Relaxed crystal structures

CsAuI4O12 (P-1), relaxed in r2SCANh:
{"group": "P-1", "cell": {"a": 7.734, "b": 7.95, "c": 10.951, "alpha": 74.97, "beta": 72.21, "gamma": 84.73}, "sites": [["Cs", "2i", 0.053, 0.1809, 0.143], ["Au", "2i", 0.4312, 0.9519, 0.7881], ["I", "2i", 0.243, 0.347, 0.7485], ["I", "2i", 0.2306, 0.7926, 0.4666], ["I", "2i", 0.286, 0.2864, 0.4141], ["I", "2i", 0.3372, 0.6609, 0.0998], ["O", "2i", 0.0479, 0.4115, 0.8625], ["O", "2i", 0.0587, 0.3105, 0.3997], ["O", "2i", 0.1387, 0.3212, 0.6273], ["O", "2i", 0.1785, 0.9803, 0.5334], ["O", "2i", 0.2244, 0.1102, 0.8437], ["O", "2i", 0.3018, 0.7603, 0.9336], ["O", "2i", 0.2939, 0.8485, 0.1651], ["O", "2i", 0.3067, 0.6523, 0.597], ["O", "2i", 0.3439, 0.5129, 0.3399], ["O", "2i", 0.3638, 0.2124, 0.2533], ["O", "2i", 0.4204, 0.3535, 0.9447], ["O", "2i", 0.4792, 0.8564, 0.3723]]}

CsIO3 (R3m), relaxed in r2SCANh:
{"group": "R3m", "cell": {"a": 6.629, "c": 8.081}, "sites": [["Cs", "3a", 0, 0, 0], ["I", "3a", 0, 0, 0.4832], ["O", "9b", 0.139, -0.139, 0.3793]]}

I2O5 (P21/c), relaxed in r2SCANh:
{"group": "P2_1/c", "cell": {"a": 11.002, "b": 5.04, "c": 8.231, "beta": 107.23}, "sites": [["I", "4e", 0.126, 0.1198, 0.2155], ["I", "4e", 0.3738, 0.6806, 0.1583], ["O", "4e", 0.0145, 0.8475, 0.1553], ["O", "4e", 0.1964, 0.0377, 0.4325], ["O", "4e", 0.4883, 0.8622, 0.3313], ["O", "4e", 0.31, 0.4938, 0.2954], ["O", "4e", 0.2487, 0.9681, 0.1212]]}

CsI (Pm-3m), relaxed in r2SCANh:
{"group": "Pm-3m", "cell": {"a": 4.617}, "sites": [["Cs", "1a", 0, 0, 0], ["I", "1b", 0.5, 0.5, 0.5]]}

CsAu (Pm-3m), relaxed in r2SCANh:
{"group": "Pm-3m", "cell": {"a": 4.289}, "sites": [["Cs", "1a", 0, 0, 0], ["Au", "1b", 0.5, 0.5, 0.5]]}

Cs2AuI (Fm-3m), relaxed in r2SCANh:
{"group": "Fm-3m", "cell": {"a": 8.945}, "sites": [["Cs", "8c", 0.25, 0.25, 0.25], ["Au", "4a", 0, 0, 0], ["I", "4b", 0.5, 0.5, 0.5]]}

AuI (P42/ncm), relaxed in r2SCANh:
{"group": "P4_2/ncm", "origin": 2, "cell": {"a": 4.456, "c": 14.168}, "sites": [["Au", "4d", 0, 0, 0], ["I", "4e", 0.25, 0.25, 0.1467]]}

Cs3AuO (P63/mmc), relaxed in r2SCANh:
{"group": "P6_3/mmc", "cell": {"a": 7.86, "c": 7.068}, "sites": [["Cs", "6h", 0.1591, 0.3182, 0.25], ["Au", "2d", "1/3", "2/3", 0.75], ["O", "2a", 0, 0, 0]]}

CsIO3 (P21/m), relaxed in r2SCANh:
{"group": "P2_1/m", "cell": {"a": 4.635, "b": 6.809, "c": 7.902, "beta": 109.17}, "sites": [["Cs", "2e", 0.3252, 0.25, 0.6603], ["I", "2e", 0.08, 0.25, 0.1181], ["O", "2e", 0.4389, 0.25, 0.0775], ["O", "4f", 0.1282, 0.0438, 0.2669]]}
